Relaxed structures from a DFT study of Si on Cu's site at the 1/2⟨110⟩ 60° dislocation in Cu (Fm-3m)

They can include metastable forms and reference structures, such as a clean host or a free molecule. Learned potentials proposed many of the starting structures, and made any amorphous part.

The defect in the dipole's cell (Cu629Si), relaxed in PBEsol with the first 426 atoms held:
630
Lattice="38.3183 0 -0.6299 1.134 24.7042 0.6525 0 0 7.559" pbc="T T T"
Cu 18.339 0.992 -0.262
Cu 37.302 9.267 -0.253
Cu 22.832 0.849 -0.23
Cu 27.319 0.823 -0.156
Cu 19.851 2.97 -0.183
Cu 34.447 11.239 -0.177
Cu 31.819 0.883 -0.057
Cu 24.316 2.868 -0.147
Cu 28.772 2.868 -0.083
Cu 25.798 4.902 -0.086
Cu 21.376 4.965 -0.121
Cu 16.905 5.121 -0.135
Cu 22.924 6.986 -0.073
Cu 27.272 6.958 -0.053
Cu 31.613 7.018 -0.056
Cu 18.603 7.118 -0.092
Cu 35.933 7.139 -0.117
Cu 33.022 9.123 -0.106
Cu 30.176 11.139 -0.064
Cu 31.607 13.244 -0.091
Cu 33.232 2.956 -0.027
Cu 37.722 3.107 0.033
Cu 30.205 4.933 -0.049
Cu 34.618 5.036 -0.019
Cu 24.434 9.028 -0.037
Cu 28.729 9.04 -0.048
Cu 20.152 9.137 -0.045
Cu 25.911 11.092 -0.016
Cu 21.645 11.161 -0.004
Cu 23.115 13.19 0.03
Cu 27.36 13.18 -0.005
Cu 28.777 15.287 0.007
Cu 30.151 17.4 0.036
Cu 24.568 15.238 0.063
Cu 20.353 15.375 0.083
Cu 25.974 17.339 0.115
Cu 21.868 17.389 0.132
Cu 24.024 19.441 0.17
Cu 28.649 19.459 0.201
Cu 1.882 7.311 0.271
Cu 25.514 21.459 0.269
Cu 22.476 23.546 0.329
Cu 30.078 21.494 0.379
Cu 26.986 23.493 0.387
Cu 31.522 23.528 0.525
Cu 0.779 5.183 0.729
Cu 3.948 3.23 0.837
Cu 20.588 0.906 1.011
Cu 16.083 1.089 0.986
Cu 11.574 1.232 0.953
Cu 8.514 3.272 1.002
Cu 5.376 5.264 1.049
Cu 25.073 0.823 1.06
Cu 22.087 2.905 1.091
Cu 26.544 2.857 1.143
Cu 17.604 3.058 1.067
Cu 13.071 3.241 1.051
Cu 19.151 5.034 1.129
Cu 14.624 5.216 1.125
Cu 9.965 5.306 1.124
Cu 38.073 7.225 1.056
Cu 35.164 9.186 1.094
Cu 33.741 13.292 1.095
Cu 29.57 0.842 1.157
Cu 34.068 0.947 1.237
Cu 31.001 2.902 1.207
Cu 23.59 4.921 1.154
Cu 28.002 4.907 1.194
Cu 32.408 4.977 1.225
Cu 20.756 7.04 1.176
Cu 25.098 6.959 1.198
Cu 29.444 6.98 1.209
Cu 33.777 7.071 1.185
Cu 16.478 7.215 1.163
Cu 8.213 7.37 1.197
Cu 12.332 7.409 1.169
Cu 26.582 9.021 1.222
Cu 22.288 9.067 1.22
Cu 30.876 9.075 1.191
Cu 18.027 9.23 1.212
Cu 13.807 9.441 1.219
Cu 28.043 11.108 1.226
Cu 32.311 11.181 1.15
Cu 29.481 13.21 1.22
Cu 30.89 15.311 1.211
Cu 32.265 17.403 1.168
Cu 35.471 3.026 1.258
Cu 36.843 5.107 1.274
Cu 23.778 11.107 1.253
Cu 19.519 11.247 1.256
Cu 15.279 11.455 1.26
Cu 25.239 13.164 1.277
Cu 20.992 13.262 1.296
Cu 16.753 13.47 1.3
Cu 22.46 15.28 1.336
Cu 26.672 15.254 1.301
Cu 18.243 15.485 1.344
Cu 4.005 7.338 1.35
Cu 23.921 17.324 1.386
Cu 28.05 17.378 1.352
Cu 19.789 17.499 1.393
Cu 15.524 17.684 1.382
Cu 26.353 19.438 1.435
Cu 21.692 19.502 1.432
Cu 17.148 19.687 1.429
Cu 30.935 19.482 1.532
Cu 23.237 21.484 1.509
Cu 18.7 21.659 1.49
Cu 14.21 21.822 1.469
Cu 15.713 23.815 1.548
Cu 27.796 21.473 1.567
Cu 24.729 23.501 1.611
Cu 20.22 23.628 1.573
Cu 32.362 21.517 1.75
Cu 29.252 23.505 1.707
Cu 33.785 23.576 1.852
Cu 1.669 3.186 1.986
Cu 13.827 1.177 2.232
Cu 6.231 3.251 2.2
Cu 3.078 5.236 2.17
Cu 22.832 0.849 2.29
Cu 18.339 0.992 2.257
Cu 19.851 2.97 2.336
Cu 15.343 3.156 2.32
Cu 10.794 3.279 2.294
Cu 37.302 9.267 2.267
Cu 34.447 11.239 2.343
Cu 27.319 0.823 2.363
Cu 24.316 2.868 2.373
Cu 28.772 2.868 2.437
Cu 25.798 4.902 2.434
Cu 21.376 4.965 2.399
Cu 16.905 5.121 2.384
Cu 7.662 5.286 2.365
Cu 12.299 5.29 2.387
Cu 22.924 6.986 2.447
Cu 18.603 7.118 2.427
Cu 35.933 7.139 2.403
Cu 14.389 7.326 2.424
Cu 10.282 7.41 2.438
Cu 33.022 9.123 2.414
Cu 31.607 13.244 2.429
Cu 33.018 15.344 2.383
Cu 31.819 0.883 2.463
Cu 33.232 2.956 2.492
Cu 30.205 4.933 2.47
Cu 34.618 5.036 2.501
Cu 27.272 6.958 2.466
Cu 31.613 7.018 2.463
Cu 6.117 7.343 2.503
Cu 24.434 9.028 2.483
Cu 28.729 9.04 2.472
Cu 20.152 9.137 2.475
Cu 15.915 9.339 2.473
Cu 11.7 9.499 2.49
Cu 25.911 11.092 2.504
Cu 30.176 11.139 2.456
Cu 21.645 11.161 2.515
Cu 17.398 11.351 2.517
Cu 13.156 11.537 2.525
Cu 23.115 13.19 2.549
Cu 27.36 13.18 2.514
Cu 28.777 15.287 2.526
Cu 37.722 3.107 2.552
Cu 18.872 13.364 2.558
Cu 14.627 13.561 2.56
Cu 24.568 15.238 2.583
Cu 20.353 15.375 2.603
Cu 16.121 15.583 2.602
Cu 25.974 17.339 2.635
Cu 30.151 17.4 2.555
Cu 21.868 17.389 2.652
Cu 17.672 17.601 2.65
Cu 24.025 19.441 2.689
Cu 28.649 19.459 2.72
Cu 19.401 19.596 2.692
Cu 14.919 19.76 2.68
Cu 16.449 21.751 2.742
Cu 1.882 7.311 2.79
Cu 25.514 21.459 2.788
Cu 20.964 21.561 2.758
Cu 22.476 23.546 2.849
Cu 17.964 23.725 2.821
Cu 13.468 23.881 2.791
Cu 30.078 21.494 2.898
Cu 26.986 23.493 2.907
Cu 31.522 23.528 3.045
Cu 0.779 5.183 3.249
Cu 3.948 3.23 3.357
Cu 20.588 0.906 3.531
Cu 16.083 1.089 3.505
Cu 11.574 1.232 3.472
Cu 8.514 3.272 3.521
Cu 25.073 0.823 3.579
Cu 22.087 2.905 3.61
Cu 17.604 3.058 3.587
Cu 13.071 3.241 3.571
Cu 19.151 5.034 3.649
Cu 14.624 5.216 3.644
Cu 5.376 5.264 3.569
Cu 9.965 5.306 3.644
Cu 38.073 7.225 3.576
Cu 35.164 9.186 3.614
Cu 33.741 13.292 3.615
Cu 29.57 0.842 3.676
Cu 26.544 2.857 3.662
Cu 31.001 2.902 3.727
Cu 23.59 4.921 3.674
Cu 28.002 4.907 3.713
Cu 32.408 4.977 3.744
Cu 20.756 7.04 3.696
Cu 25.098 6.959 3.718
Cu 29.444 6.98 3.729
Cu 33.777 7.071 3.705
Cu 16.478 7.215 3.683
Cu 8.213 7.37 3.717
Cu 12.332 7.409 3.689
Cu 26.582 9.021 3.741
Cu 22.288 9.067 3.739
Cu 30.876 9.075 3.711
Cu 18.027 9.23 3.732
Cu 13.807 9.441 3.739
Cu 28.043 11.108 3.746
Cu 32.311 11.181 3.669
Cu 29.481 13.21 3.74
Cu 30.89 15.311 3.731
Cu 32.265 17.403 3.688
Cu 34.068 0.947 3.757
Cu 35.471 3.026 3.777
Cu 36.843 5.107 3.793
Cu 23.778 11.107 3.772
Cu 19.519 11.247 3.776
Cu 15.279 11.455 3.779
Cu 25.239 13.164 3.796
Cu 20.992 13.262 3.816
Cu 16.753 13.47 3.819
Cu 26.672 15.254 3.821
Cu 4.005 7.338 3.87
Cu 22.46 15.28 3.855
Cu 18.243 15.485 3.864
Cu 23.921 17.324 3.905
Cu 28.05 17.378 3.872
Cu 19.789 17.499 3.913
Cu 15.524 17.684 3.902
Cu 17.148 19.687 3.948
Cu 26.353 19.438 3.955
Cu 21.692 19.502 3.951
Cu 23.237 21.484 4.028
Cu 18.7 21.659 4.01
Cu 14.21 21.822 3.989
Cu 30.935 19.482 4.052
Cu 27.796 21.473 4.087
Cu 24.729 23.501 4.13
Cu 20.22 23.628 4.093
Cu 15.713 23.815 4.068
Cu 29.252 23.505 4.226
Cu 32.362 21.517 4.27
Cu 33.785 23.576 4.372
Cu 1.669 3.186 4.505
Cu 6.231 3.251 4.719
Cu 3.078 5.236 4.69
Cu 22.832 0.849 4.81
Cu 18.339 0.992 4.777
Cu 13.827 1.177 4.751
Cu 15.343 3.156 4.84
Cu 10.794 3.279 4.814
Cu 37.302 9.267 4.786
Cu 27.319 0.823 4.883
Cu 24.316 2.868 4.892
Cu 19.851 2.97 4.856
Cu 21.376 4.965 4.919
Cu 16.905 5.121 4.904
Cu 7.662 5.286 4.885
Cu 12.299 5.29 4.907
Cu 18.603 7.118 4.947
Cu 35.933 7.139 4.922
Cu 14.389 7.326 4.943
Cu 33.022 9.123 4.934
Cu 34.447 11.239 4.862
Cu 31.607 13.244 4.948
Cu 33.018 15.344 4.902
Cu 31.819 0.883 4.982
Cu 28.772 2.868 4.956
Cu 33.232 2.956 5.012
Cu 25.798 4.902 4.953
Cu 30.205 4.933 4.99
Cu 34.618 5.036 5.02
Cu 22.924 6.986 4.966
Cu 27.272 6.958 4.986
Cu 31.613 7.018 4.983
Cu 6.117 7.343 5.022
Cu 10.282 7.41 4.958
Cu 24.434 9.028 5.003
Cu 28.729 9.04 4.992
Cu 20.152 9.137 4.994
Cu 15.915 9.339 4.992
Cu 11.7 9.499 5.01
Cu 25.911 11.092 5.023
Cu 30.176 11.139 4.975
Cu 21.645 11.161 5.035
Cu 17.398 11.351 5.037
Cu 13.156 11.537 5.045
Cu 27.36 13.18 5.034
Cu 28.777 15.287 5.046
Cu 37.722 3.107 5.072
Cu 23.115 13.19 5.069
Cu 18.872 13.364 5.078
Cu 14.627 13.561 5.08
Cu 24.568 15.238 5.102
Cu 20.353 15.375 5.122
Cu 16.121 15.583 5.122
Cu 30.151 17.4 5.075
Cu 25.974 17.339 5.155
Cu 21.868 17.389 5.172
Cu 17.672 17.601 5.17
Cu 24.024 19.441 5.209
Cu 28.649 19.459 5.24
Cu 19.401 19.596 5.211
Cu 14.919 19.76 5.199
Cu 1.882 7.311 5.31
Cu 25.514 21.459 5.308
Cu 20.964 21.561 5.278
Cu 16.449 21.751 5.262
Cu 17.964 23.725 5.341
Cu 13.468 23.881 5.311
Cu 30.078 21.494 5.418
Cu 22.476 23.546 5.368
Cu 26.986 23.493 5.427
Cu 31.522 23.528 5.564
Cu 0.779 5.183 5.768
Cu 3.948 3.23 5.877
Cu 16.083 1.089 6.025
Cu 11.574 1.232 5.992
Cu 8.514 3.272 6.041
Cu 25.073 0.823 6.099
Cu 20.588 0.906 6.05
Cu 22.087 2.905 6.13
Cu 17.604 3.058 6.107
Cu 13.071 3.241 6.09
Cu 5.376 5.264 6.088
Cu 38.073 7.225 6.096
Cu 35.164 9.186 6.133
Cu 33.741 13.292 6.134
Cu 29.57 0.842 6.196
Cu 26.544 2.857 6.182
Cu 31.001 2.902 6.247
Cu 23.59 4.921 6.194
Cu 28.002 4.907 6.233
Cu 19.151 5.034 6.168
Cu 14.624 5.216 6.164
Cu 9.965 5.306 6.164
Cu 20.756 7.04 6.215
Cu 25.098 6.959 6.237
Cu 29.444 6.98 6.249
Cu 33.777 7.071 6.224
Cu 16.478 7.215 6.202
Cu 8.213 7.37 6.236
Cu 12.332 7.409 6.209
Cu 30.876 9.075 6.231
Cu 32.311 11.181 6.189
Cu 32.265 17.403 6.207
Cu 34.068 0.947 6.277
Cu 35.471 3.026 6.297
Cu 32.408 4.977 6.264
Cu 36.843 5.107 6.313
Cu 26.582 9.021 6.261
Cu 22.288 9.067 6.259
Cu 18.027 9.23 6.251
Cu 13.807 9.441 6.258
Cu 23.778 11.107 6.292
Cu 28.043 11.108 6.265
Cu 19.519 11.247 6.296
Cu 15.279 11.455 6.299
Cu 25.239 13.164 6.316
Cu 29.481 13.21 6.259
Cu 20.992 13.262 6.335
Cu 16.753 13.47 6.339
Cu 26.672 15.254 6.34
Cu 30.89 15.311 6.251
Cu 4.005 7.338 6.389
Cu 22.46 15.28 6.375
Cu 18.243 15.485 6.384
Cu 23.921 17.324 6.425
Cu 28.05 17.378 6.392
Cu 19.789 17.499 6.433
Cu 15.524 17.684 6.422
Cu 26.353 19.438 6.475
Cu 21.692 19.502 6.471
Cu 17.148 19.687 6.468
Cu 23.237 21.484 6.548
Cu 18.7 21.659 6.53
Cu 14.21 21.822 6.509
Cu 30.935 19.482 6.572
Cu 27.796 21.473 6.606
Cu 24.729 23.501 6.65
Cu 20.22 23.628 6.614
Cu 15.713 23.815 6.588
Cu 29.252 23.505 6.746
Cu 32.362 21.517 6.789
Cu 33.785 23.576 6.892
Cu 1.669 3.186 7.025
Cu 6.231 3.251 7.239
Cu 3.078 5.236 7.209
Cu 13.827 1.177 7.271
Cu 10.794 3.279 7.334
Cu 15.343 3.156 7.359
Cu 7.662 5.286 7.405
Cu 12.299 5.29 7.426
Cu 33.018 15.344 7.422
Cu 6.117 7.343 7.542
Cu 14.389 7.326 7.463
Cu 10.282 7.41 7.478
Cu 15.915 9.339 7.512
Cu 11.7 9.499 7.53
Cu 17.398 11.351 7.556
Cu 13.156 11.537 7.565
Cu 18.872 13.364 7.599
Cu 14.627 13.561 7.599
Cu 16.121 15.583 7.641
Cu 17.672 17.601 7.689
Cu 19.401 19.596 7.732
Cu 14.919 19.76 7.72
Cu 20.964 21.561 7.798
Cu 16.449 21.751 7.781
Cu 13.468 23.881 7.83
Cu 17.964 23.725 7.86
Cu 36.321 1.027 0.007
Cu 33.238 19.514 0.435
Cu 34.638 21.571 0.589
Cu 36.044 23.65 0.635
Cu 2.518 1.18 0.719
Cu 37.768 19.651 0.66
Cu 39.144 21.736 0.673
Cu 36.519 17.537 0.843
Cu 7.053 1.238 0.867
Cu 38.01 13.446 0.907
Cu 36.582 11.314 0.997
Cu 35.154 15.407 1.003
Cu 9.595 9.493 1.249
Cu 5.38 9.433 1.329
Cu 6.79 11.537 1.326
Cu 11.031 11.574 1.276
Cu 8.231 13.634 1.323
Cu 12.496 13.624 1.303
Cu 9.699 15.72 1.332
Cu 13.987 15.659 1.338
Cu 3.884 19.773 1.336
Cu 2.234 23.811 1.327
Cu 2.533 11.461 1.442
Cu 3.963 13.57 1.393
Cu 1.109 15.571 1.445
Cu 5.397 15.683 1.361
Cu 2.512 17.684 1.367
Cu 6.831 17.767 1.352
Cu 11.186 17.778 1.361
Cu 8.287 19.836 1.369
Cu 12.704 19.811 1.406
Cu 5.295 21.85 1.358
Cu 9.752 21.882 1.422
Cu 6.732 23.905 1.413
Cu 1.119 9.352 1.524
Cu 11.226 23.913 1.505
Cu 0.26 1.109 1.93
Cu 35.526 19.575 1.854
Cu 36.898 21.653 1.903
Cu 38.3 23.735 1.927
Cu 38.663 17.617 2.029
Cu 4.785 1.219 2.051
Cu 9.317 1.247 2.18
Cu 38.717 11.397 2.162
Cu 37.287 15.492 2.156
Cu 34.39 17.446 2.242
Cu 35.876 13.362 2.261
Cu 36.321 1.027 2.526
Cu 7.491 9.46 2.54
Cu 4.665 11.502 2.633
Cu 8.91 11.565 2.555
Cu 6.097 13.609 2.611
Cu 10.362 13.649 2.569
Cu 3.254 15.633 2.65
Cu 7.561 15.694 2.599
Cu 11.844 15.706 2.594
Si 4.668 17.733 2.61
Cu 13.359 17.744 2.632
Cu 9.011 17.785 2.611
Cu 1.657 19.73 2.578
Cu 6.08 19.809 2.61
Cu 10.496 19.837 2.648
Cu 3.065 21.8 2.59
Cu 7.521 21.872 2.647
Cu 4.482 23.873 2.624
Cu 3.255 9.405 2.669
Cu 1.828 13.519 2.715
Cu 11.981 21.866 2.71
Cu 8.98 23.917 2.724
Cu 33.238 19.514 2.955
Cu 34.638 21.571 3.109
Cu 2.518 1.18 3.239
Cu 37.768 19.651 3.182
Cu 39.145 21.736 3.196
Cu 36.043 23.65 3.155
Cu 7.054 1.239 3.386
Cu 38.01 13.445 3.427
Cu 36.519 17.536 3.363
Cu 36.582 11.314 3.517
Cu 35.154 15.407 3.523
Cu 5.38 9.433 3.848
Cu 9.595 9.493 3.769
Cu 6.79 11.537 3.846
Cu 11.031 11.574 3.796
Cu 8.231 13.634 3.845
Cu 12.496 13.624 3.822
Cu 2.234 23.811 3.847
Cu 3.964 13.57 3.911
Cu 5.398 15.68 3.875
Cu 9.698 15.72 3.854
Cu 13.987 15.659 3.858
Cu 2.509 17.682 3.879
Cu 6.832 17.766 3.863
Cu 11.186 17.778 3.881
Cu 3.883 19.769 3.851
Cu 8.288 19.835 3.886
Cu 12.703 19.811 3.926
Cu 5.294 21.848 3.876
Cu 9.753 21.882 3.941
Cu 6.732 23.905 3.931
Cu 1.12 9.351 4.043
Cu 2.534 11.461 3.961
Cu 1.11 15.571 3.964
Cu 11.226 23.913 4.025
Cu 0.26 1.109 4.45
Cu 35.526 19.575 4.375
Cu 36.899 21.653 4.423
Cu 38.3 23.735 4.447
Cu 38.666 17.619 4.546
Cu 4.784 1.218 4.571
Cu 9.318 1.248 4.7
Cu 38.716 11.395 4.682
Cu 37.289 15.494 4.674
Cu 35.876 13.363 4.781
Cu 34.391 17.446 4.762
Cu 36.321 1.027 5.046
Cu 7.491 9.461 5.059
Cu 8.91 11.565 5.076
Cu 6.097 13.613 5.129
Cu 10.362 13.649 5.089
Cu 7.547 15.705 5.118
Cu 11.844 15.706 5.114
Cu 4.669 17.732 5.126
Cu 9.008 17.784 5.13
Cu 1.673 19.72 5.096
Cu 6.093 19.825 5.14
Cu 3.065 21.797 5.108
Cu 4.481 23.87 5.143
Cu 3.256 9.406 5.188
Cu 4.666 11.504 5.151
Cu 1.827 13.515 5.235
Cu 3.247 15.619 5.179
Cu 13.358 17.744 5.152
Cu 10.494 19.836 5.166
Cu 7.526 21.878 5.167
Cu 11.98 21.866 5.23
Cu 8.983 23.92 5.243
Cu 33.237 19.514 5.474
Cu 34.638 21.571 5.629
Cu 37.774 19.651 5.701
Cu 39.147 21.732 5.714
Cu 36.044 23.65 5.675
Cu 2.518 1.178 5.758
Cu 7.054 1.238 5.905
Cu 38.01 13.446 5.946
Cu 36.522 17.538 5.883
Cu 36.583 11.314 6.036
Cu 35.155 15.408 6.043
Cu 9.595 9.492 6.289
Cu 11.031 11.575 6.316
Cu 12.496 13.624 6.342
Cu 5.38 9.435 6.368
Cu 6.789 11.54 6.366
Cu 3.966 13.565 6.431
Cu 8.229 13.639 6.364
Cu 5.401 15.677 6.397
Cu 9.694 15.72 6.373
Cu 13.988 15.659 6.377
Cu 2.504 17.684 6.401
Cu 6.838 17.766 6.387
Cu 11.183 17.778 6.4
Cu 3.881 19.775 6.374
Cu 8.294 19.835 6.407
Cu 12.702 19.811 6.446
Cu 5.292 21.853 6.396
Cu 2.234 23.809 6.367
Cu 2.533 11.461 6.481
Cu 1.104 15.572 6.484
Cu 9.752 21.882 6.461
Cu 6.732 23.904 6.451
Cu 11.226 23.913 6.544
Cu 1.119 9.351 6.564
Cu 35.526 19.575 6.893
Cu 36.898 21.653 6.942
Cu 0.26 1.109 6.969
Cu 38.299 23.734 6.965
Cu 4.784 1.218 7.091
Cu 38.668 17.62 7.071
Cu 9.318 1.248 7.22
Cu 38.716 11.396 7.201
Cu 37.289 15.494 7.196
Cu 35.876 13.363 7.3
Cu 34.39 17.446 7.281
Cu 7.49 9.461 7.579
Cu 8.91 11.564 7.594
Cu 10.362 13.648 7.608
Cu 7.547 15.706 7.642
Cu 11.844 15.706 7.632
Cu 1.674 19.72 7.62
Cu 6.094 19.827 7.639
Cu 3.065 21.797 7.631
Cu 3.256 9.406 7.708
Cu 4.666 11.504 7.673
Cu 6.097 13.613 7.652
Cu 3.247 15.619 7.678
Cu 4.669 17.734 7.652
Cu 13.358 17.744 7.671
Cu 9.007 17.784 7.654
Cu 10.494 19.836 7.688
Cu 7.526 21.879 7.687
Cu 11.98 21.866 7.749
Cu 4.481 23.871 7.664
Cu 1.826 13.516 7.754
Cu 8.982 23.919 7.763

The defect in the perfect supercell (Cu242Si), relaxed in PBEsol with the first 39 atoms held:
243
Lattice="19.6389 0 1.2598 10.9105 18.5157 1.2598 0 0 7.559" pbc="T T T"
Cu 6.546 6.172 1.26
Cu 8.001 8.229 1.26
Cu 7.274 4.115 2.52
Cu 8.728 6.172 2.52
Cu 5.819 8.229 2.52
Cu 10.183 8.229 2.52
Cu 16.002 10.287 2.52
Cu 20.366 10.287 2.52
Cu 17.457 12.344 2.52
Cu 18.912 14.401 2.52
Cu 6.546 6.172 3.78
Cu 8.001 8.229 3.78
Cu 18.184 10.287 3.78
Cu 22.548 10.287 3.78
Cu 19.639 12.344 3.78
Cu 7.274 4.115 5.039
Cu 8.728 6.172 5.039
Cu 5.819 8.229 5.039
Cu 10.183 8.229 5.039
Cu 16.002 10.287 5.039
Cu 20.366 10.287 5.039
Cu 17.457 12.344 5.039
Cu 18.912 14.401 5.039
Cu 6.546 6.172 6.299
Cu 8.001 8.229 6.299
Cu 18.184 10.287 6.299
Cu 22.548 10.287 6.299
Cu 19.639 12.344 6.299
Cu 7.274 4.115 7.559
Cu 8.728 6.172 7.559
Cu 5.819 8.229 7.559
Cu 10.183 8.229 7.559
Cu 16.002 10.287 7.559
Cu 20.366 10.287 7.559
Cu 17.457 12.344 7.559
Cu 18.912 14.401 7.559
Cu 18.184 10.287 8.819
Cu 22.548 10.287 8.819
Cu 19.639 12.344 8.819
Cu 2.18 -0.001 1.258
Cu 6.546 0 1.26
Cu 10.91 0 1.26
Cu 15.282 -0.001 1.256
Cu 16.731 2.05 1.254
Cu 3.639 2.056 1.258
Cu 8 2.058 1.26
Cu 12.36 2.057 1.261
Cu 5.092 4.113 1.26
Cu 9.455 4.114 1.26
Cu 13.818 4.117 1.26
Cu 10.911 6.172 1.259
Cu 15.276 6.171 1.259
Cu 12.365 8.229 1.259
Cu 9.456 10.286 1.26
Cu 13.82 10.286 1.259
Cu 10.909 12.344 1.259
Cu 12.367 14.398 1.261
Cu 4.363 -0.001 2.52
Cu 8.728 0 2.519
Cu 13.096 0.002 2.517
Cu 17.456 -0.001 2.516
Cu 1.46 2.055 2.518
Cu 5.819 2.056 2.52
Cu 10.181 2.056 2.52
Cu 14.546 2.058 2.516
Cu 18.919 2.067 2.528
Cu 2.91 4.113 2.519
Cu 11.637 4.114 2.519
Cu 16.002 4.111 2.516
Cu 20.368 4.115 2.519
Cu 4.364 6.171 2.52
Cu 13.093 6.173 2.519
Cu 17.456 6.173 2.518
Cu 21.822 6.172 2.519
Cu 14.548 8.228 2.518
Cu 18.911 8.23 2.52
Cu 23.276 8.23 2.52
Cu 7.274 10.286 2.52
Cu 11.638 10.287 2.519
Cu 24.731 10.288 2.519
Cu 8.728 12.342 2.519
Cu 13.093 12.343 2.519
Cu 21.821 12.345 2.52
Cu 26.186 12.344 2.519
Cu 10.183 14.404 2.518
Cu 14.549 14.402 2.52
Cu 23.276 14.402 2.52
Cu 27.641 14.401 2.52
Cu 11.64 16.458 2.517
Cu 16.004 16.46 2.52
Cu 20.365 16.459 2.519
Cu 24.731 16.459 2.519
Cu 29.092 16.465 2.517
Cu 2.179 -0.002 3.781
Cu 6.547 0 3.779
Cu 10.912 0.001 3.779
Cu 15.276 0.002 3.779
Cu 3.638 2.056 3.78
Cu 8 2.057 3.779
Cu 12.365 2.057 3.779
Cu 16.728 2.057 3.777
Cu 5.092 4.114 3.779
Cu 9.456 4.113 3.779
Cu 13.82 4.114 3.779
Cu 18.181 4.12 3.778
Cu 10.911 6.171 3.779
Cu 15.275 6.171 3.779
Cu 19.638 6.172 3.778
Cu 12.365 8.23 3.779
Cu 16.729 8.229 3.779
Cu 21.093 8.229 3.779
Cu 9.456 10.286 3.779
Cu 13.821 10.285 3.779
Cu 10.91 12.345 3.779
Cu 15.275 12.345 3.78
Cu 24.003 12.344 3.78
Cu 12.366 14.402 3.779
Cu 16.73 14.403 3.779
Cu 21.094 14.402 3.78
Cu 25.457 14.399 3.78
Cu 26.905 16.447 3.791
Cu 13.821 16.458 3.78
Cu 18.186 16.459 3.779
Cu 22.547 16.46 3.778
Cu 10.91 18.513 3.778
Cu 4.365 0.001 5.039
Cu 8.729 0 5.039
Cu 13.095 0.001 5.04
Cu 17.458 0 5.042
Cu 1.455 2.056 5.039
Cu 5.82 2.057 5.04
Cu 10.181 2.056 5.038
Cu 14.545 2.058 5.041
Cu 18.92 2.069 5.026
Cu 2.91 4.114 5.039
Cu 11.637 4.113 5.039
Cu 16.002 4.112 5.04
Cu 20.367 4.116 5.038
Cu 4.364 6.171 5.04
Cu 13.092 6.173 5.039
Cu 17.457 6.173 5.04
Cu 21.821 6.172 5.039
Cu 14.548 8.229 5.04
Cu 18.911 8.23 5.039
Cu 23.276 8.229 5.04
Cu 7.274 10.286 5.039
Cu 11.637 10.287 5.04
Cu 24.731 10.287 5.04
Cu 8.729 12.342 5.041
Cu 13.093 12.342 5.039
Cu 21.821 12.345 5.04
Cu 26.186 12.344 5.04
Cu 10.184 14.404 5.042
Cu 14.548 14.402 5.039
Cu 23.276 14.403 5.04
Cu 27.643 14.396 5.04
Cu 11.639 16.457 5.041
Cu 16.005 16.459 5.038
Cu 20.367 16.46 5.039
Cu 24.725 16.461 5.04
Cu 29.097 16.459 5.041
Cu 2.184 0.001 6.298
Cu 6.547 0 6.299
Cu 10.91 -0.001 6.299
Cu 15.281 0 6.303
Cu 19.632 0 6.301
Cu 3.64 2.058 6.299
Cu 8.001 2.057 6.299
Cu 12.36 2.056 6.298
Cu 16.732 2.05 6.3
Cu 5.093 4.115 6.299
Cu 9.455 4.114 6.299
Cu 13.818 4.117 6.297
Cu 18.183 4.114 6.298
Cu 10.91 6.172 6.299
Cu 15.276 6.172 6.299
Cu 19.638 6.172 6.299
Cu 12.365 8.229 6.3
Cu 16.73 8.23 6.299
Cu 21.093 8.228 6.299
Cu 9.456 10.286 6.299
Cu 13.82 10.286 6.3
Cu 10.91 12.344 6.3
Cu 15.275 12.344 6.299
Cu 24.003 12.344 6.3
Cu 12.367 14.398 6.298
Cu 16.73 14.402 6.299
Cu 21.093 14.403 6.299
Cu 25.457 14.4 6.299
Cu 26.906 16.448 6.289
Cu 13.825 16.459 6.297
Cu 18.186 16.458 6.298
Cu 22.547 16.46 6.3
Cu 4.365 0.001 7.559
Cu 8.728 0 7.559
Cu 13.091 -0.001 7.559
Si 17.457 0 7.558
Cu 1.455 2.055 7.557
Cu 5.82 2.057 7.559
Cu 10.181 2.056 7.559
Cu 14.532 2.067 7.558
Cu 18.908 2.052 7.556
Cu 2.91 4.112 7.558
Cu 11.637 4.114 7.558
Cu 16.002 4.113 7.558
Cu 20.364 4.111 7.558
Cu 4.364 6.17 7.559
Cu 13.093 6.173 7.558
Cu 17.457 6.174 7.558
Cu 21.82 6.17 7.559
Cu 14.548 8.229 7.559
Cu 18.912 8.23 7.559
Cu 23.275 8.228 7.559
Cu 7.273 10.286 7.559
Cu 11.637 10.287 7.559
Cu 24.73 10.286 7.559
Cu 8.728 12.341 7.559
Cu 13.092 12.343 7.559
Cu 21.821 12.345 7.559
Cu 26.185 12.343 7.559
Cu 10.183 14.402 7.56
Cu 14.548 14.402 7.559
Cu 23.275 14.403 7.56
Cu 27.641 14.401 7.56
Cu 11.654 16.448 7.559
Cu 16.005 16.46 7.559
Cu 20.365 16.459 7.558
Cu 24.73 16.461 7.56
Cu 29.094 16.465 7.563
Cu 19.634 0 8.814
Cu 18.183 4.114 8.816
Cu 19.639 6.172 8.818
Cu 16.729 8.23 8.818
Cu 21.094 8.229 8.819
Cu 15.275 12.344 8.819
Cu 24.004 12.346 8.819
Cu 16.731 14.402 8.819
Cu 21.093 14.401 8.819
Cu 25.46 14.405 8.819
Cu 13.825 16.459 8.819
Cu 18.184 16.459 8.819
Cu 22.545 16.458 8.819
Cu 26.917 16.464 8.82
